Relaxed structures from a DFT study of P on Ge's site next to a vacancy of Si in SiGe (F-43m); an ordered alloy

They can include metastable forms, forms that only their symmetry keeps from distorting, and reference structures, such as a clean host or a free molecule. Many lattices were held, and may come from another functional. Learned potentials proposed many of the starting structures, and made any amorphous part.

A supercell with the defect (107 Ge, 1 P and 107 Si atoms, charge -2, net moment 1 μB), relaxed in HSE06:
215
Lattice="-0.0001 0 -16.6403 16.6402 0 0.0001 0 -16.6402 0" pbc="T T T"
Ge 8.324 -13.875 -16.634
Ge 2.776 -8.316 -16.638
Ge 8.325 -8.309 -16.625
Ge 5.555 -5.541 -16.628
Ge 11.09 -5.525 -16.618
Ge 16.636 -5.54 -16.637
Ge 2.775 -2.768 -16.634
Ge 8.323 -2.77 -16.631
Ge 13.853 -2.768 -16.63
Ge 5.565 -0.002 -16.622
Ge 11.091 -0.001 -16.636
Si 1.391 -15.253 -15.261
Si 12.487 -15.245 -15.263
Si 4.17 -12.483 -15.251
Si 15.253 -12.475 -15.259
Si 1.388 -9.702 -15.251
Si 12.475 -9.695 -15.253
Si 15.248 -1.382 -15.25
Si 6.965 -15.265 -15.217
Si 9.71 -12.484 -15.25
Si 6.938 -9.706 -15.246
Si 4.163 -6.929 -15.247
Si 9.7 -6.901 -15.222
Si 15.246 -6.922 -15.247
Si 1.384 -4.155 -15.246
Si 6.939 -4.151 -15.231
Si 12.462 -4.125 -15.21
Si 4.168 -1.388 -15.244
Si 9.706 -1.382 -15.237
Ge 13.869 -16.623 -13.865
Ge 0.012 -13.857 -13.877
Ge 5.553 -13.874 -13.859
Ge 11.104 -13.869 -13.865
Ge 2.783 -11.088 -13.866
Ge 8.323 -11.099 -13.86
Ge 13.869 -11.081 -13.872
Ge -0.001 -8.31 -13.864
Ge 5.559 -8.308 -13.858
Ge 11.092 -8.306 -13.857
Ge 2.778 -5.538 -13.859
Ge 13.856 -5.536 -13.854
Ge 16.631 -2.77 -13.859
Ge 2.773 0.002 -13.869
Ge 8.343 -5.484 -13.804
Ge 5.565 -2.753 -13.845
Ge 11.073 -2.73 -13.795
Ge 8.347 -0.02 -13.803
Si 4.159 -15.259 -12.475
Si 15.27 -15.242 -12.492
Si 1.391 -12.472 -12.481
Si 6.966 -12.517 -12.469
Si 12.487 -12.47 -12.489
Si 4.176 -9.707 -12.475
Si 9.706 -9.702 -12.475
Si 15.248 -9.694 -12.478
Si 1.382 -6.921 -12.474
Si 6.942 -6.911 -12.468
Si 12.459 -6.906 -12.46
Si 4.172 -4.153 -12.473
Si 15.216 -4.127 -12.464
Si 1.387 -1.386 -12.478
Si 9.82 -15.303 -12.43
Si 6.971 -1.424 -12.408
Si 12.444 -1.274 -12.427
Si 9.664 -4.045 -12.346
Ge 5.554 -16.636 -11.096
Ge 2.773 -13.866 -11.095
Ge 8.347 -13.931 -11.073
Ge 13.869 -13.869 -11.111
Ge 5.566 -11.112 -11.092
Ge 11.091 -11.097 -11.093
Ge 16.635 -11.09 -11.096
Ge 2.776 -8.317 -11.09
Ge 8.326 -8.308 -11.085
Ge 13.857 -8.307 -11.091
Ge 5.563 -5.524 -11.071
Ge 11.095 -5.494 -11.063
Ge 16.619 -5.531 -11.091
Ge 2.776 -2.77 -11.088
Ge 13.804 -2.751 -11.059
P 11.078 -0.021 -11.073
Ge 16.637 -0.001 -11.093
Ge 8.428 -2.541 -10.828
Si 12.443 -15.307 -9.82
Si 1.387 -15.256 -9.708
Si 6.97 -15.324 -9.667
Si 4.167 -12.489 -9.706
Si 9.706 -12.497 -9.711
Si 15.248 -12.484 -9.712
Si 1.386 -9.708 -9.706
Si 6.939 -9.708 -9.707
Si 12.472 -9.702 -9.707
Si 4.165 -6.926 -9.705
Si 9.701 -6.904 -9.7
Si 15.242 -6.924 -9.699
Si 1.381 -4.157 -9.705
Si 6.964 -4.113 -9.711
Si 4.172 -1.39 -9.703
Si 15.241 -1.385 -9.708
Si 12.407 -4.087 -9.615
Ge 8.428 -0.266 -8.555
Ge 10.847 -2.554 -8.543
Ge 11.072 -13.939 -8.364
Ge 5.564 -13.888 -8.34
Ge 16.63 -13.875 -8.324
Ge 2.774 -11.099 -8.325
Ge 8.323 -11.104 -8.323
Ge 13.853 -11.104 -8.327
Ge 5.55 -8.319 -8.318
Ge 11.087 -8.307 -8.323
Ge 16.631 -8.324 -8.324
Ge 2.764 -5.553 -8.317
Ge 8.325 -5.513 -8.302
Ge 13.847 -5.522 -8.339
Ge 5.541 -2.789 -8.303
Ge 16.63 -2.774 -8.32
Ge 2.776 -0.006 -8.323
Ge 13.804 -0.034 -8.343
Si 9.662 -15.387 -7.049
Si 15.216 -15.27 -6.967
Si 12.462 -12.524 -6.969
Si 9.772 -4.097 -6.996
Si 12.405 -1.479 -7.009
Si 6.965 -1.379 -6.98
Si 4.172 -15.261 -6.94
Si 1.384 -12.488 -6.939
Si 6.939 -12.502 -6.942
Si 4.163 -9.713 -6.936
Si 9.706 -9.708 -6.94
Si 15.241 -9.713 -6.938
Si 1.377 -6.941 -6.932
Si 6.941 -6.925 -6.938
Si 12.475 -6.916 -6.937
Si 4.146 -4.165 -6.928
Si 15.241 -4.162 -6.932
Si 1.381 -1.388 -6.936
Ge 2.777 -13.875 -5.555
Ge 8.343 -13.929 -5.61
Ge 13.856 -13.88 -5.558
Ge 5.555 -11.105 -5.553
Ge 11.09 -11.116 -5.569
Ge 16.636 -11.097 -5.553
Ge 13.856 -8.317 -5.556
Ge 11.069 -5.526 -5.567
Ge 8.324 -2.791 -5.582
Ge 13.846 -2.755 -5.572
Ge 5.563 -0.022 -5.569
Ge 11.095 -0.031 -5.601
Ge 16.619 -0.003 -5.562
Ge 2.774 -8.324 -5.549
Ge 8.32 -8.32 -5.546
Ge 5.546 -5.549 -5.545
Ge 16.633 -5.546 -5.548
Ge 2.763 -2.776 -5.54
Si 1.381 -15.26 -4.173
Si 6.941 -15.266 -4.182
Si 12.459 -15.275 -4.188
Si 4.163 -12.487 -4.164
Si 9.7 -12.512 -4.192
Si 15.246 -12.487 -4.171
Si 1.384 -9.71 -4.163
Si 6.936 -9.712 -4.162
Si 12.472 -9.714 -4.173
Si 4.16 -6.935 -4.159
Si 9.712 -6.928 -4.166
Si 15.244 -6.933 -4.161
Si 1.377 -4.161 -4.153
Si 6.942 -4.155 -4.169
Si 12.475 -4.157 -4.178
Si 4.165 -1.388 -4.167
Si 9.701 -1.393 -4.19
Si 15.242 -1.395 -4.17
Ge -0.001 -13.87 -2.783
Ge 5.559 -13.876 -2.785
Ge 11.092 -13.877 -2.788
Ge 2.775 -11.096 -2.777
Ge 8.325 -11.108 -2.784
Ge 13.863 -11.093 -2.783
Ge 5.55 -8.322 -2.771
Ge 11.089 -8.319 -2.774
Ge 16.637 -8.317 -2.777
Ge 2.774 -5.545 -2.77
Ge 8.32 -5.547 -2.774
Ge 13.856 -5.538 -2.777
Ge 5.55 -2.776 -2.775
Ge 11.087 -2.771 -2.787
Ge 16.631 -2.769 -2.769
Ge 2.776 -0.003 -2.776
Ge 8.326 -0.009 -2.786
Ge 13.857 -0.003 -2.787
Si 4.176 -15.259 -1.386
Si 9.706 -15.259 -1.392
Si 15.248 -15.256 -1.399
Si 1.388 -12.483 -1.391
Si 6.938 -12.488 -1.387
Si 12.475 -12.481 -1.398
Si 4.161 -9.708 -1.386
Si 9.706 -9.708 -1.385
Si 15.25 -9.704 -1.39
Si 1.384 -6.931 -1.384
Si 6.936 -6.931 -1.381
Si 12.472 -6.92 -1.38
Si 4.164 -4.158 -1.38
Si 9.706 -4.154 -1.386
Si 15.241 -4.156 -1.38
Si 1.386 -1.387 -1.386
Si 6.939 -1.387 -1.386
Si 12.472 -1.387 -1.391
Ge 16.635 -16.638 -0.003
Ge 2.783 -13.868 -0.005
Ge 13.869 -13.862 -0.012
Ge 0.002 -11.09 -0.004
Ge 5.553 -11.093 0
Ge 11.094 -11.094 0.001
Ge 13.863 -8.311 -0.001
